Relaxed structures from a DFT study of these cases:
- bis(ethylbenzene)molybdenum adsorbed on methylated amorphous SiO2 (a model of SiOCH), with 2.8 Si-CH3 and 1.4 OH per nm²
- the reaction O-H* + Mo(PhEt)2 → O-Mo(PhEt)(PhEt·H)* (Mo(PhEt)2 = bis(ethylbenzene)molybdenum) on methylated amorphous SiO2 (a model of SiOCH), with 2.8 Si-CH3 and 1.4 OH per nm²
- the reaction Mo(PhEt)2 → Mo(PhEt)* + PhEt (Mo(PhEt)2 = bis(ethylbenzene)molybdenum) on methylated amorphous SiO2 (a model of SiOCH), with 2.8 Si-CH3 and 1.4 OH per nm²

They can include metastable forms and reference structures, such as a clean host or a free molecule. Learned potentials proposed many of the starting structures, and made any amorphous part.

A slab (C20H40MoO56Si29), relaxed in r2SCAN+rVV10 with the first 34 atoms held:
146
Lattice="12.0481 0 0 -0.1842 12.0409 0 0 0 35" pbc="T T F"
H 6.495 8.504 6
H 1.397 2.37 6.221
H 5.891 4.253 6.189
H 11.44 11.547 6.236
O 0.269 11.59 6.618
O 0.771 2.226 6.933
O 8.161 3.645 7.092
H 10.634 4.226 7.212
Si 6.606 3.958 7.436
Si 6.571 8.685 7.449
Si 0.771 0.764 7.654
O 7.192 10.182 7.744
H 2.94 4.14 7.884
Si 9.444 3.98 8.027
O 5.941 2.668 8.148
O 7.549 7.546 8.092
O 5.076 8.57 8.086
O 2.237 0.405 8.21
O 6.488 5.182 8.481
O 9.145 0.083 8.704
O 11.695 0.874 8.784
O 9.067 5.368 8.81
O 3.884 10.753 8.875
O 9.703 2.679 8.951
Si 7.654 6.183 8.968
Si 7.948 10.878 9
Si 3.326 0.06 9.346
Si 10.2 1.178 9.301
Si 4.285 9.267 9.312
O 8.806 9.659 9.647
O 2.968 8.441 9.835
O 6.863 11.426 10.101
O 5.329 9.28 10.562
O 2.308 11.819 10.685
Si 3.017 4.299 9.33
O 3.013 5.894 9.471
O 4.473 1.164 9.662
Si 5.368 2.514 9.672
O 4.386 3.747 9.99
O 1.804 3.6 10.149
O 7.306 6.464 10.516
Si 2.848 7.025 10.582
O 6.531 2.622 10.821
O 10.324 1.086 10.902
Si 9.202 9.482 11.212
O 1.405 6.795 11.291
O 11.725 3.265 11.528
O 10.679 10.033 11.475
O 4.133 7.034 11.586
Si 1.295 3.317 11.663
O 9.023 7.967 11.718
Si 7.093 11.466 11.715
Si 10.465 2.338 11.917
O 9.038 3.158 11.857
Si 4.971 8.401 11.919
Si 7.583 2.408 12.041
Si 7.678 7.09 11.95
Si 2.002 0.298 12.13
O 7.939 0.843 12.065
O 8.172 10.346 12.097
O 1.965 1.932 12.21
O 0.311 11.839 12.328
O 6.41 7.96 12.517
O 1.679 4.576 12.643
O 5.864 11.268 12.747
Si 1.151 6.122 12.752
Si 11.433 10.61 12.78
O 3.981 9.25 12.871
O 8.015 5.96 13.029
O 0.281 9.358 13.27
O 2.733 11.619 13.258
O 10.757 1.825 13.403
O 11.691 6.129 13.358
O 7.101 2.747 13.554
O 1.926 7.17 13.743
H 9.229 3.88 13.757
O 10.403 11.235 13.883
Si 3.354 10.286 13.953
Si 1.133 8.483 14.335
Si 5.966 11.242 14.413
Si 10.359 0.706 14.498
O 9.182 4.281 14.634
Si 8.499 5.766 14.574
H 7.047 9.097 14.708
H 8.266 10.366 14.724
O 6.25 0.718 14.941
O 8.807 0.991 14.86
Si 7.409 1.849 14.921
Si 11.295 6.484 14.937
O 2.261 9.503 14.877
O 9.702 6.808 14.969
O 4.524 10.725 14.95
C 7.262 10.11 15.052
H 6.21 5.442 15.341
O 0.049 7.868 15.37
O 11.348 0.959 15.736
C 7.064 6.024 15.691
H 6.777 7.078 15.679
H 11.425 4.183 15.818
H 0.895 5.074 16.037
C 11.853 5.152 16.076
H 7.23 10.12 16.146
C 7.268 2.756 16.51
H 6.373 3.376 16.539
H 11.313 0.467 16.579
H 8.138 3.372 16.725
H 7.276 5.75 16.724
H 9.813 10.27 16.795
H 1.364 11.424 16.765
H 11.582 5.393 17.106
H 7.165 2.001 17.294
H 9.268 0.559 17.388
H 1.365 8.985 17.422
H 3.72 9.867 17.374
H 0.944 1.695 17.483
H 8.545 7.765 17.588
H 11.01 8.22 17.559
H 3.684 8.158 17.817
C 9.762 10.581 17.835
C 1.249 11.65 17.82
H 9.447 6.34 18.109
C 3.394 9.161 18.139
C 1.092 0.923 18.228
C 9.361 11.901 18.169
C 1.881 9.248 18.348
C 9.196 7.371 18.37
C 10.454 8.232 18.498
C 10.109 9.649 18.848
C 1.452 10.62 18.777
H 1.564 8.521 19.103
H 3.929 9.39 19.064
Mo 11.413 11.504 19.127
H 8.632 7.359 19.306
H 11.114 7.821 19.268
C 9.496 0.267 19.524
C 0.935 1.223 19.6
H 9.208 1.281 19.776
H 0.66 2.223 19.91
C 10.034 10.067 20.204
C 1.313 10.943 20.152
C 9.644 11.385 20.545
C 1.143 0.209 20.567
H 1.455 10.164 20.894
H 10.312 9.368 20.986
H 1.023 0.429 21.621
H 9.621 11.692 21.584

A slab (C20H40MoO56Si29), relaxed in r2SCAN+rVV10 with the first 34 atoms held:
146
Lattice="12.0481 0 0 -0.1842 12.0409 0 0 0 35" pbc="T T F"
H 6.495 8.504 6
H 1.397 2.37 6.221
H 5.891 4.253 6.189
H 11.44 11.547 6.236
O 0.269 11.59 6.618
O 0.771 2.226 6.933
O 8.161 3.645 7.092
H 10.634 4.226 7.212
Si 6.606 3.958 7.436
Si 6.571 8.685 7.449
Si 0.771 0.764 7.654
O 7.192 10.182 7.744
H 2.94 4.14 7.884
Si 9.444 3.98 8.027
O 5.941 2.668 8.148
O 7.549 7.546 8.092
O 5.076 8.57 8.086
O 2.237 0.405 8.21
O 6.488 5.182 8.481
O 9.145 0.083 8.704
O 11.695 0.874 8.784
O 9.067 5.368 8.81
O 3.884 10.753 8.875
O 9.703 2.679 8.951
Si 7.654 6.183 8.968
Si 7.948 10.878 9
Si 3.326 0.06 9.346
Si 10.2 1.178 9.301
Si 4.285 9.267 9.312
O 8.806 9.659 9.647
O 2.968 8.441 9.835
O 6.863 11.426 10.101
O 5.329 9.28 10.562
O 2.308 11.819 10.685
Si 3.009 4.297 9.33
O 2.998 5.892 9.466
O 4.471 1.165 9.663
Si 5.363 2.518 9.668
O 4.379 3.748 9.988
O 1.799 3.592 10.152
O 7.308 6.466 10.515
Si 2.845 7.022 10.579
O 6.536 2.64 10.801
O 10.317 1.085 10.904
Si 9.196 9.49 11.219
O 1.404 6.793 11.293
O 11.726 3.248 11.542
O 10.665 10.048 11.516
O 4.137 7.024 11.575
Si 1.296 3.309 11.668
O 9.017 7.975 11.722
Si 7.085 11.476 11.712
Si 10.461 2.328 11.933
O 9.038 3.158 11.874
Si 4.971 8.391 11.911
Si 7.57 2.424 12.033
Si 7.677 7.091 11.951
Si 2.004 0.292 12.133
O 7.918 0.857 12.057
O 8.166 10.359 12.101
O 1.974 1.927 12.219
O 0.311 11.842 12.336
O 6.409 7.961 12.517
O 1.677 4.57 12.644
O 5.848 11.274 12.731
Si 1.147 6.115 12.752
Si 11.432 10.624 12.815
O 3.976 9.238 12.857
O 8.001 5.96 13.031
O 0.282 9.371 13.301
O 2.727 11.603 13.264
O 10.753 1.818 13.423
O 11.686 6.129 13.354
O 7.043 2.777 13.526
O 1.922 7.159 13.744
H 9.223 3.892 13.758
Si 3.356 10.262 13.946
O 10.442 11.263 13.95
Si 1.132 8.469 14.347
Si 5.958 11.26 14.394
Si 10.298 0.73 14.536
O 9.151 4.281 14.64
Si 8.488 5.774 14.577
H 7.062 9.135 14.697
H 8.275 10.409 14.71
O 8.73 1.018 14.787
O 6.186 0.744 14.91
Si 7.346 1.88 14.894
Si 11.285 6.482 14.935
O 2.283 9.467 14.878
O 4.53 10.707 14.938
O 9.696 6.816 14.952
C 7.272 10.152 15.036
H 2.163 2.448 15.393
H 6.214 5.47 15.425
O 0.05 7.856 15.382
H 3.589 3.437 15.719
C 7.082 6.061 15.723
H 6.798 7.115 15.69
H 11.467 4.16 15.755
O 11.045 1.017 15.925
H 1.953 11.624 15.91
H 0.87 5.123 16.089
C 11.826 5.141 16.065
H 7.244 10.163 16.128
C 2.803 2.841 16.188
H 11.791 0.505 16.263
H 4.032 1.08 16.403
C 7.203 2.77 16.49
H 6.29 3.363 16.539
H 8.059 3.403 16.703
H 2.192 3.499 16.808
H 7.333 5.818 16.756
H 0.138 10.178 16.871
C 1.568 11.829 16.9
C 3.392 1.707 17.029
H 11.48 5.329 17.084
H 4.407 9.554 17.171
H 7.135 2.001 17.265
C 0.539 11.008 17.444
H 5.585 11.696 17.428
C 2.322 0.854 17.648
H 4.025 2.121 17.82
H 2.608 8.044 18.017
C 4.04 9.666 18.185
H 7.861 11.614 18.437
H 7.168 9.986 18.463
C 5.683 11.573 18.51
C 3.014 8.815 18.663
C 0.053 11.275 18.751
H 5.763 0.531 18.947
Mo 2.298 10.969 18.855
C 7.059 11 18.855
C 1.819 1.106 18.952
C 4.565 10.702 19.005
H 11.321 10.654 19.176
C 0.784 0.306 19.499
H 2.249 1.909 19.542
H 7.199 10.949 19.936
C 2.499 8.991 19.97
H 1.7 8.353 20.329
C 4.046 10.86 20.318
H 0.423 0.502 20.502
C 3.02 10.013 20.801
H 4.433 11.653 20.949
H 2.623 10.158 21.799

A slab (C20H40MoO56Si29), relaxed in r2SCAN+rVV10 with the first 34 atoms held:
146
Lattice="12.0481 0 0 -0.1842 12.0409 0 0 0 35" pbc="T T F"
H 6.495 8.504 6
H 1.397 2.37 6.221
H 5.891 4.253 6.189
H 11.44 11.547 6.236
O 0.269 11.59 6.618
O 0.771 2.226 6.933
O 8.161 3.645 7.092
H 10.634 4.226 7.212
Si 6.606 3.958 7.436
Si 6.571 8.685 7.449
Si 0.771 0.764 7.654
O 7.192 10.182 7.744
H 2.94 4.14 7.884
Si 9.444 3.98 8.027
O 5.941 2.668 8.148
O 7.549 7.546 8.092
O 5.076 8.57 8.086
O 2.237 0.405 8.21
O 6.488 5.182 8.481
O 9.145 0.083 8.704
O 11.695 0.874 8.784
O 9.067 5.368 8.81
O 3.884 10.753 8.875
O 9.703 2.679 8.951
Si 7.654 6.183 8.968
Si 7.948 10.878 9
Si 3.326 0.06 9.346
Si 10.2 1.178 9.301
Si 4.285 9.267 9.312
O 8.806 9.659 9.647
O 2.968 8.441 9.835
O 6.863 11.426 10.101
O 5.329 9.28 10.562
O 2.308 11.819 10.685
Si 3.017 4.298 9.33
O 3.014 5.892 9.467
O 4.473 1.164 9.662
Si 5.368 2.514 9.671
O 4.385 3.746 9.99
O 1.803 3.596 10.146
O 7.307 6.461 10.517
Si 2.849 7.023 10.578
O 6.533 2.624 10.816
O 10.327 1.089 10.903
Si 9.199 9.48 11.213
O 1.405 6.79 11.284
O 11.727 3.267 11.533
O 10.678 10.025 11.48
O 4.133 7.033 11.584
Si 1.298 3.315 11.661
O 9.018 7.966 11.721
Si 7.091 11.468 11.715
Si 10.466 2.341 11.921
O 9.038 3.161 11.861
Si 4.967 8.401 11.918
Si 7.582 2.41 12.038
Si 7.673 7.09 11.953
Si 2.001 0.294 12.131
O 7.939 0.845 12.06
O 8.171 10.348 12.096
O 1.962 1.928 12.21
O 0.31 11.831 12.328
O 6.406 7.964 12.517
O 1.693 4.573 12.637
Si 1.161 6.117 12.746
O 5.86 11.275 12.745
Si 11.431 10.605 12.784
O 3.977 9.251 12.868
O 7.997 5.967 13.042
O 0.27 9.354 13.29
O 2.727 11.615 13.262
O 10.758 1.829 13.409
O 11.702 6.113 13.353
O 7.09 2.75 13.547
H 9.215 3.89 13.749
O 1.932 7.17 13.733
O 10.398 11.237 13.882
Si 3.353 10.282 13.955
Si 1.135 8.475 14.341
Si 5.96 11.247 14.412
Si 10.346 0.708 14.496
O 9.175 4.286 14.63
Si 8.503 5.777 14.581
H 7.047 9.106 14.683
H 8.261 10.376 14.702
O 8.79 0.99 14.84
O 6.236 0.724 14.94
Si 7.398 1.852 14.915
Si 11.304 6.465 14.93
O 2.265 9.494 14.879
O 9.718 6.812 14.954
C 7.261 10.115 15.037
O 4.522 10.722 14.951
O 0.068 7.838 15.377
H 6.237 5.483 15.462
C 7.116 6.06 15.749
H 6.846 7.118 15.735
O 11.303 0.952 15.763
H 11.441 4.151 15.771
H 0.877 5.069 16.094
C 11.833 5.122 16.07
H 7.244 10.11 16.13
H 10.154 9.91 16.178
H 1.432 11.788 16.406
H 11.372 0.304 16.491
C 7.271 2.758 16.505
H 6.368 3.367 16.55
H 8.137 3.382 16.706
H 7.385 5.803 16.775
H 11.494 5.331 17.089
H 7.192 2 17.289
C 10.109 9.976 17.258
H 9.151 11.934 17.305
H 2.174 9.649 17.439
C 1.365 11.656 17.479
H 11.038 8.046 17.555
H 0.697 1.579 17.834
C 9.553 11.117 17.895
C 10.595 8.905 18.042
C 1.787 10.443 18.067
C 1.032 0.656 18.29
Mo 11.672 10.797 18.723
C 9.495 11.181 19.308
H 9.517 6.39 19.444
H 2.075 8.161 19.421
C 10.54 8.953 19.458
H 4.311 9.309 19.476
C 1.717 10.257 19.473
C 0.948 0.481 19.692
H 9.26 0.012 19.794
H 11.837 7.296 19.785
C 2.253 9.003 20.097
C 9.989 10.104 20.082
H 0.546 1.271 20.316
C 10.977 7.768 20.269
C 1.204 11.31 20.275
C 9.847 6.747 20.422
C 3.75 9.118 20.393
H 4.134 8.2 20.842
H 8.984 7.194 20.918
H 10.171 5.885 21.007
H 1.707 8.791 21.021
H 3.947 9.943 21.08
H 9.95 10.154 21.165
H 11.311 8.104 21.255
H 1.124 11.167 21.348

A slab (C20H40MoO56Si29), relaxed in r2SCAN+rVV10 with the first 34 atoms held:
146
Lattice="12.0481 0 0 -0.1842 12.0409 0 0 0 35" pbc="T T F"
H 6.495 8.504 6
H 1.397 2.37 6.221
H 5.891 4.253 6.189
H 11.44 11.547 6.236
O 0.269 11.59 6.618
O 0.771 2.226 6.933
O 8.161 3.645 7.092
H 10.634 4.226 7.212
Si 6.606 3.958 7.436
Si 6.571 8.685 7.449
Si 0.771 0.764 7.654
O 7.192 10.182 7.744
H 2.94 4.14 7.884
Si 9.444 3.98 8.027
O 5.941 2.668 8.148
O 7.549 7.546 8.092
O 5.076 8.57 8.086
O 2.237 0.405 8.21
O 6.488 5.182 8.481
O 9.145 0.083 8.704
O 11.695 0.874 8.784
O 9.067 5.368 8.81
O 3.884 10.753 8.875
O 9.703 2.679 8.951
Si 7.654 6.183 8.968
Si 7.948 10.878 9
Si 3.326 0.06 9.346
Si 10.2 1.178 9.301
Si 4.285 9.267 9.312
O 8.806 9.659 9.647
O 2.968 8.441 9.835
O 6.863 11.426 10.101
O 5.329 9.28 10.562
O 2.308 11.819 10.685
Si 3.008 4.297 9.33
O 2.999 5.892 9.465
O 4.472 1.165 9.662
Si 5.363 2.518 9.669
O 4.378 3.747 9.988
O 1.797 3.592 10.149
O 7.309 6.466 10.516
Si 2.847 7.022 10.578
O 6.531 2.637 10.808
O 10.322 1.087 10.903
Si 9.201 9.489 11.216
O 1.407 6.795 11.293
O 11.725 3.256 11.545
O 10.672 10.046 11.502
O 4.139 7.024 11.574
Si 1.296 3.311 11.667
O 9.02 7.974 11.721
Si 7.09 11.471 11.713
Si 10.46 2.332 11.928
O 9.034 3.159 11.87
Si 4.969 8.394 11.912
O 7.926 0.853 12.05
Si 7.571 2.418 12.035
Si 7.676 7.095 11.952
Si 2.01 0.294 12.134
O 8.174 10.357 12.1
O 1.97 1.927 12.216
O 0.32 11.833 12.344
O 6.408 7.965 12.517
O 1.688 4.572 12.64
O 5.863 11.266 12.745
Si 1.159 6.117 12.753
Si 11.438 10.611 12.806
O 3.965 9.241 12.851
O 8.005 5.968 13.035
O 0.277 9.351 13.288
O 2.743 11.616 13.265
O 10.747 1.813 13.413
O 11.7 6.121 13.36
O 7.055 2.756 13.536
H 9.214 3.887 13.735
O 1.935 7.165 13.742
Si 3.356 10.269 13.946
O 10.441 11.242 13.94
Si 1.139 8.473 14.344
Si 5.97 11.243 14.408
Si 10.311 0.714 14.519
O 9.175 4.278 14.618
Si 8.504 5.769 14.575
H 7.07 9.117 14.733
H 8.286 10.388 14.722
O 8.741 0.983 14.787
O 6.197 0.725 14.936
Si 7.362 1.855 14.902
Si 11.302 6.472 14.939
O 2.269 9.493 14.879
O 4.543 10.678 14.938
O 9.713 6.805 14.96
C 7.284 10.137 15.058
H 6.241 5.437 15.442
O 0.065 7.847 15.382
C 7.102 6.04 15.73
H 6.804 7.09 15.694
H 11.428 4.159 15.77
H 1.732 1.034 15.869
O 11.124 1.032 15.859
H 0.88 5.057 16.079
C 11.837 5.124 16.071
H 7.259 10.161 16.151
H 11.663 0.431 16.403
C 7.254 2.753 16.495
H 6.324 3.318 16.576
H 11.057 10.209 16.64
H 8.098 3.415 16.668
H 3.284 11.47 16.677
H 7.365 5.806 16.762
C 1.981 0.989 16.923
H 11.513 5.334 17.093
H 7.241 1.992 17.279
C 2.968 0.086 17.376
H 0.549 2.516 17.495
H 0.872 8.841 17.556
C 11.362 10.341 17.673
C 1.325 1.845 17.842
H 5.729 11.977 17.788
H 9.903 11.896 18.105
C 0.361 9.548 18.198
C 10.695 11.275 18.508
Mo 0.89 11.738 18.603
C 3.335 0.038 18.745
H 4.181 10.22 18.662
C 5.637 11.796 18.862
C 1.68 1.807 19.212
H 6.451 11.137 19.171
C 4.272 11.18 19.179
H 5.944 0.714 19.372
H 2.557 8.556 19.351
C 0.755 9.669 19.556
C 2.686 0.914 19.654
H 0.716 6.917 19.833
H 1.186 2.461 19.92
C 11.073 11.401 19.866
C 1.812 8.767 20.123
H 4.189 10.976 20.25
C 0.07 10.6 20.383
H 10.755 0.078 20.505
C 1.219 7.455 20.639
H 2.948 0.876 20.706
H 2.334 9.284 20.934
H 1.995 6.806 21.05
H 0.482 7.644 21.422
H 0.372 10.71 21.42

A slab (C20H40MoO56Si29), relaxed in r2SCAN+rVV10 with the first 34 atoms held:
146
Lattice="12.0481 0 0 -0.1842 12.0409 0 0 0 35" pbc="T T F"
H 6.495 8.504 6
H 1.397 2.37 6.221
H 5.891 4.253 6.189
H 11.44 11.547 6.236
O 0.269 11.59 6.618
O 0.771 2.226 6.933
O 8.161 3.645 7.092
H 10.634 4.226 7.212
Si 6.606 3.958 7.436
Si 6.571 8.685 7.449
Si 0.771 0.764 7.654
O 7.192 10.182 7.744
H 2.94 4.14 7.884
Si 9.444 3.98 8.027
O 5.941 2.668 8.148
O 7.549 7.546 8.092
O 5.076 8.57 8.086
O 2.237 0.405 8.21
O 6.488 5.182 8.481
O 9.145 0.083 8.704
O 11.695 0.874 8.784
O 9.067 5.368 8.81
O 3.884 10.753 8.875
O 9.703 2.679 8.951
Si 7.654 6.183 8.968
Si 7.948 10.878 9
Si 3.326 0.06 9.346
Si 10.2 1.178 9.301
Si 4.285 9.267 9.312
O 8.806 9.659 9.647
O 2.968 8.441 9.835
O 6.863 11.426 10.101
O 5.329 9.28 10.562
O 2.308 11.819 10.685
Si 3.012 4.298 9.332
O 3.003 5.892 9.471
O 4.472 1.165 9.662
Si 5.365 2.516 9.67
O 4.382 3.747 9.989
O 1.801 3.597 10.156
O 7.303 6.468 10.514
Si 2.849 7.024 10.583
O 6.534 2.631 10.811
O 10.318 1.082 10.904
Si 9.209 9.48 11.21
O 1.41 6.797 11.299
O 11.726 3.251 11.547
O 10.693 10.017 11.468
O 4.139 7.03 11.58
Si 1.298 3.313 11.672
O 9.017 7.969 11.72
Si 7.095 11.463 11.713
Si 10.464 2.326 11.929
O 9.039 3.152 11.869
Si 4.968 8.402 11.918
Si 7.573 2.418 12.041
Si 7.672 7.093 11.951
Si 2.009 0.294 12.135
O 7.916 0.849 12.076
O 8.194 10.363 12.094
O 1.971 1.929 12.22
O 0.318 11.832 12.331
O 6.409 7.969 12.519
O 1.677 4.575 12.649
O 5.865 11.235 12.734
Si 1.153 6.124 12.759
Si 11.442 10.599 12.775
O 3.964 9.243 12.862
O 7.996 5.957 13.026
O 0.286 9.352 13.279
O 2.742 11.618 13.265
O 10.753 1.806 13.418
O 11.69 6.136 13.356
O 7.076 2.778 13.542
H 9.215 3.888 13.749
O 1.927 7.164 13.757
O 10.399 11.227 13.864
Si 3.352 10.275 13.956
Si 1.134 8.48 14.353
Si 5.969 11.237 14.398
Si 10.305 0.674 14.488
O 9.186 4.292 14.627
Si 8.495 5.776 14.568
H 8.282 10.375 14.712
O 8.77 1.018 14.842
H 7.061 9.113 14.754
O 6.217 0.729 14.882
Si 7.365 1.868 14.908
Si 11.28 6.5 14.93
O 9.691 6.83 14.939
O 2.265 9.499 14.886
O 4.538 10.699 14.943
H 4.231 3.531 15.145
C 7.281 10.137 15.059
H 3.022 4.812 15.229
H 6.242 5.413 15.411
O 0.048 7.864 15.382
H 11.489 4.171 15.684
C 7.086 6.033 15.712
H 6.768 7.076 15.671
O 11.228 0.745 15.815
C 3.648 4.15 15.832
C 11.798 5.145 16.062
H 3.573 0.717 16.201
H 2.101 2.686 16.189
H 0.836 5.155 16.164
H 7.266 10.181 16.151
H 4.339 4.774 16.404
H 11.004 1.404 16.477
C 7.231 2.757 16.502
H 6.304 3.325 16.574
H 8.074 3.417 16.687
H 7.338 5.801 16.748
C 2.811 3.282 16.772
C 3.974 1.061 17.148
H 11.373 5.283 17.059
H 7.192 1.996 17.286
H 2.22 3.92 17.436
C 3.655 2.365 17.608
H 4.821 11.242 17.552
H 0.233 2.391 17.673
H 0.406 11.885 17.721
C 4.796 0.2 17.914
H 9.917 2.821 18.396
H 10.235 1.077 18.484
C 1.008 0 18.71
C -0.034 2.314 18.733
H 1.752 10.083 18.799
C 10.514 2.052 18.894
C 4.189 2.798 18.853
C 5.314 0.639 19.157
Mo 3.047 0.861 19.211
H 0.22 3.283 19.173
H 3.945 3.79 19.22
C 1.592 11.019 19.321
C 0.808 1.245 19.368
C 5.013 1.942 19.626
H 5.745 12.017 19.755
H 10.235 2.044 19.949
H 5.401 2.28 20.58
C 2.169 11.231 20.597
C 1.383 1.44 20.653
H 2.772 10.456 21.055
H 1.24 2.388 21.161
C 2.153 0.422 21.266
H 2.598 0.591 22.24

A slab (C20H40MoO56Si29), relaxed in r2SCAN+rVV10 with the first 34 atoms held:
146
Lattice="12.0481 0 0 -0.1842 12.0409 0 0 0 35" pbc="T T F"
H 6.495 8.504 6
H 1.397 2.37 6.221
H 5.891 4.253 6.189
H 11.44 11.547 6.236
O 0.269 11.59 6.618
O 0.771 2.226 6.933
O 8.161 3.645 7.092
H 10.634 4.226 7.212
Si 6.606 3.958 7.436
Si 6.571 8.685 7.449
Si 0.771 0.764 7.654
O 7.192 10.182 7.744
H 2.94 4.14 7.884
Si 9.444 3.98 8.027
O 5.941 2.668 8.148
O 7.549 7.546 8.092
O 5.076 8.57 8.086
O 2.237 0.405 8.21
O 6.488 5.182 8.481
O 9.145 0.083 8.704
O 11.695 0.874 8.784
O 9.067 5.368 8.81
O 3.884 10.753 8.875
O 9.703 2.679 8.951
Si 7.654 6.183 8.968
Si 7.948 10.878 9
Si 3.326 0.06 9.346
Si 10.2 1.178 9.301
Si 4.285 9.267 9.312
O 8.806 9.659 9.647
O 2.968 8.441 9.835
O 6.863 11.426 10.101
O 5.329 9.28 10.562
O 2.308 11.819 10.685
Si 3.016 4.298 9.33
O 3.012 5.893 9.468
O 4.472 1.164 9.661
Si 5.366 2.515 9.671
O 4.384 3.747 9.989
O 1.803 3.596 10.146
O 7.307 6.462 10.517
Si 2.849 7.023 10.579
O 6.529 2.625 10.817
O 10.325 1.089 10.902
Si 9.202 9.482 11.213
O 1.406 6.794 11.287
O 11.725 3.268 11.53
O 10.679 10.029 11.484
O 4.134 7.032 11.583
Si 1.296 3.316 11.661
O 9.02 7.968 11.72
Si 7.093 11.468 11.716
Si 10.462 2.344 11.915
O 9.034 3.164 11.853
Si 4.969 8.4 11.917
Si 7.58 2.412 12.038
Si 7.675 7.091 11.953
Si 2.003 0.295 12.132
O 7.937 0.847 12.06
O 8.175 10.35 12.096
O 1.962 1.929 12.21
O 0.313 11.832 12.334
O 6.408 7.964 12.516
O 1.688 4.574 12.638
Si 1.159 6.119 12.749
O 5.866 11.268 12.748
Si 11.431 10.608 12.79
O 3.977 9.25 12.865
O 8.001 5.966 13.039
O 0.268 9.355 13.295
O 2.733 11.617 13.262
O 10.747 1.834 13.403
O 11.699 6.121 13.354
O 7.092 2.752 13.548
O 1.931 7.17 13.737
H 9.217 3.887 13.752
O 10.404 11.242 13.891
Si 3.357 10.282 13.953
Si 1.135 8.476 14.345
Si 5.967 11.245 14.415
Si 10.346 0.715 14.497
O 9.176 4.286 14.632
Si 8.503 5.776 14.579
H 7.07 9.11 14.696
H 8.276 10.39 14.724
O 8.79 0.991 14.846
O 6.236 0.724 14.938
Si 7.397 1.853 14.916
Si 11.302 6.469 14.932
O 2.268 9.495 14.878
O 9.715 6.812 14.956
C 7.274 10.122 15.05
O 4.529 10.715 14.951
O 0.066 7.841 15.382
H 6.236 5.47 15.45
H 11.455 4.148 15.749
C 7.108 6.057 15.739
H 6.828 7.112 15.715
O 11.309 0.986 15.751
H 0.879 5.078 16.095
C 11.835 5.119 16.064
H 7.247 10.119 16.143
H 1.528 11.886 16.244
H 10.34 9.877 16.306
H 11.42 0.358 16.491
C 7.263 2.76 16.504
H 6.356 3.363 16.546
H 8.125 3.39 16.707
H 7.373 5.81 16.768
H 11.485 5.313 17.081
H 7.187 2.003 17.289
C 1.528 11.824 17.326
H 2.417 9.85 17.381
C 10.348 9.999 17.383
H 9.276 11.895 17.372
H 0.817 1.741 17.596
H 11.413 8.147 17.738
C 2.036 10.674 17.971
C 9.758 11.14 17.985
C 1.203 0.861 18.094
C 10.945 9.008 18.197
Mo -0.11 10.991 18.714
C 2.029 10.605 19.383
C 9.779 11.294 19.391
C 1.198 0.781 19.505
C 10.941 9.158 19.605
H 9.522 0.133 19.846
H 2.406 9.719 19.881
H 0.798 1.602 20.092
H 11.413 8.404 20.227
C 10.366 10.301 20.221
C 1.519 11.674 20.168
C 10.297 10.418 21.715
C 1.609 11.628 21.665
H 3.779 11.655 21.748
H 3.224 1.21 21.854
H 8.133 10.284 21.859
H 8.957 8.734 22.015
H 1.511 10.592 22.003
H 10.347 11.474 21.997
H 0.958 0.143 22.099
C 3.119 0.168 22.163
H 11.169 9.93 22.159
C 9.016 9.793 22.273
H 3.186 0.127 23.251
H 8.977 9.881 23.36
